Relaxed structures: Fm-3m RbCl(110) on C2/m Na5NpO6(010)

2 cells of RbCl(110) on 2 of Na5NpO6(010), with [001] along [101]; the film is strained by +1.1% and −0.8% in the plane and −0.3% along its normal. The learned potential PET-MAD placed the film on the substrate, for up to three pairs of terminations. DFT then relaxed up to 6 Å on each side of the interface, with the rest of the substrate held and the rest of the film rigid, and the same atoms of each slab alone.

The interface (16 Cl, 50 Na, 10 Np, 60 O and 16 Rb atoms), relaxed in r2SCAN+rVV10:
152
Lattice="3.6824 5.3818 0 -7.6257 5.3818 0 0 0 56" pbc="T T F"
Na -0.989 2.691 7.374
Na -4.802 5.38 7.386
Na 0.852 5.38 7.386
Na -2.961 8.073 7.374
O -3.001 3.867 7.521
O -6.59 6.892 7.523
O -0.936 6.892 7.523
O -4.973 9.249 7.521
Na -0.008 0.007 8.915
O -2.135 1.515 8.917
Np -3.809 2.69 8.922
O 0.17 3.862 8.913
Na -1.979 5.389 8.915
O -4.107 6.897 8.917
Np -5.781 8.072 8.922
O -1.801 9.244 8.913
O 1.008 1.505 10.361
O -2.973 3.875 10.36
O -0.963 6.887 10.361
O -4.945 9.257 10.36
Na -4.802 5.379 10.563
Na 0.852 5.379 10.563
Na -0.984 2.692 10.674
Na -2.956 8.073 10.674
Na 0 0 12.081
Na -1.972 5.382 12.081
Na -3.813 2.691 12.188
Na 1.841 2.691 12.188
O -5.635 4.198 12.397
O 0.019 4.198 12.397
O -3.963 6.566 12.397
O 1.691 6.566 12.397
Na -0.986 2.691 13.834
O -3.164 4.235 13.834
O 2.49 4.235 13.834
Np -4.799 5.382 13.834
Np 0.855 5.382 13.834
O -6.434 6.529 13.834
O -0.78 6.529 13.834
Na -2.957 8.073 13.834
O -5.635 4.198 15.272
O 0.019 4.198 15.272
O -3.963 6.566 15.272
O 1.691 6.566 15.272
Na -3.813 2.691 15.48
Na 1.841 2.691 15.48
Na 0 0 15.588
Na -1.972 5.382 15.588
Na -0.986 2.691 17.011
Na -2.957 8.073 17.011
Na -4.799 5.382 17.119
Na 0.855 5.382 17.119
O 1.005 1.507 17.328
O -2.977 3.875 17.328
O -0.966 6.889 17.328
O -4.949 9.257 17.328
Na 0 0 18.765
O -2.178 1.544 18.765
Np -3.813 2.691 18.765
Np 1.841 2.691 18.765
O 0.206 3.838 18.765
Na -1.972 5.382 18.765
O -4.15 6.926 18.765
O -1.765 9.22 18.765
O 1.005 1.507 20.202
O -2.977 3.875 20.202
O -0.966 6.889 20.202
O -4.949 9.257 20.202
Na -4.799 5.382 20.411
Na 0.855 5.382 20.411
Na -0.986 2.691 20.519
Na -2.957 8.073 20.519
Na 0 0 21.942
Na -1.972 5.382 21.942
Na -3.813 2.691 22.05
Na 1.841 2.691 22.05
O -5.635 4.198 22.258
O 0.019 4.198 22.258
O -3.963 6.566 22.258
O 1.691 6.566 22.258
Na -0.986 2.691 23.696
O -3.164 4.235 23.696
O 2.49 4.235 23.696
Np -4.799 5.382 23.696
Np 0.855 5.382 23.696
O -6.434 6.529 23.696
O -0.78 6.529 23.696
Na -2.957 8.073 23.696
O -5.635 4.198 25.133
O 0.019 4.198 25.133
O -3.963 6.566 25.133
O 1.691 6.566 25.133
Na -3.813 2.691 25.341
Na 1.841 2.691 25.341
Na -7.624 5.381 25.438
Na -1.972 5.382 25.458
Na -0.987 2.685 26.865
Na -2.951 8.073 26.867
Na -4.799 5.372 26.989
Na 0.866 5.392 26.987
O 1.011 1.514 27.174
O -2.977 3.867 27.212
O -0.962 6.898 27.212
O -4.947 9.248 27.174
Np -3.812 2.692 28.649
O 0.181 3.857 28.59
Na -7.622 5.381 28.605
O -4.118 6.908 28.587
Np -5.78 8.072 28.609
O -2.15 1.521 28.693
O -5.473 3.866 28.699
Na -1.921 5.349 28.672
O 1.017 1.492 29.997
O 2.664 3.895 29.997
O -3.013 3.84 30.08
O -0.919 6.915 30.077
Na -0.918 2.786 30.228
Na 0.788 5.29 30.221
Na -4.662 5.464 30.221
Na -2.985 7.937 30.223
Rb -3.425 10.392 32.323
Cl -0.585 4.414 32.477
Cl -4.331 7.054 32.497
Rb 0.407 7.685 32.489
Cl -1.073 0.76 34.741
Rb 1.148 3.187 34.758
Cl -4.926 3.478 34.795
Rb -2.683 5.89 34.819
Rb -2.786 1.97 37.159
Rb -6.599 4.661 37.159
Cl -0.945 4.661 37.159
Cl -4.758 7.352 37.159
Cl -0.88 0.625 39.469
Cl -4.692 3.316 39.469
Rb 0.962 3.316 39.469
Rb -2.851 6.007 39.469
Rb -2.786 1.97 41.779
Rb -6.599 4.661 41.779
Cl -0.945 4.661 41.779
Cl -4.758 7.352 41.779
Cl -0.88 0.625 44.09
Cl -4.692 3.316 44.09
Rb 0.962 3.316 44.09
Rb -2.851 6.007 44.09
Rb -2.778 1.976 46.425
Rb -6.591 4.667 46.425
Cl -0.943 4.671 46.459
Cl -4.756 7.362 46.459
Cl -0.876 0.624 48.64
Cl -4.689 3.315 48.64
Rb 0.958 3.319 48.636
Rb -2.855 6.01 48.636

The strained slab of Fm-3m RbCl(110) alone (16 Cl and 16 Rb atoms), relaxed in r2SCAN+rVV10:
32
Lattice="3.6824 5.3818 0 -7.6257 5.3818 0 0 0 30.24" pbc="T T F"
Cl -0.937 4.644 7.098
Cl -4.75 7.341 7.107
Rb 0.889 7.34 7.122
Rb -2.92 10.04 7.118
Cl -4.69 3.312 9.302
Rb 0.963 3.302 9.32
Rb -2.837 5.994 9.312
Cl 2.8 5.997 9.297
Cl -0.938 4.651 11.661
Cl -4.751 7.342 11.661
Rb 0.903 7.342 11.661
Rb -2.91 10.033 11.661
Rb 0.969 3.306 13.971
Rb -2.844 5.997 13.971
Cl 2.81 5.997 13.971
Cl -1.003 8.688 13.971
Cl -0.938 4.651 16.281
Cl -4.751 7.342 16.281
Rb 0.903 7.342 16.281
Rb -2.91 10.033 16.281
Rb 0.969 3.306 18.592
Rb -2.844 5.997 18.592
Cl 2.81 5.997 18.592
Cl -1.003 8.688 18.592
Rb -2.771 1.966 20.927
Rb -6.584 4.657 20.927
Cl -0.936 4.661 20.961
Cl -4.749 7.352 20.961
Cl -0.869 0.614 23.142
Cl -4.682 3.305 23.142
Rb 0.965 3.309 23.137
Rb -2.848 6 23.137
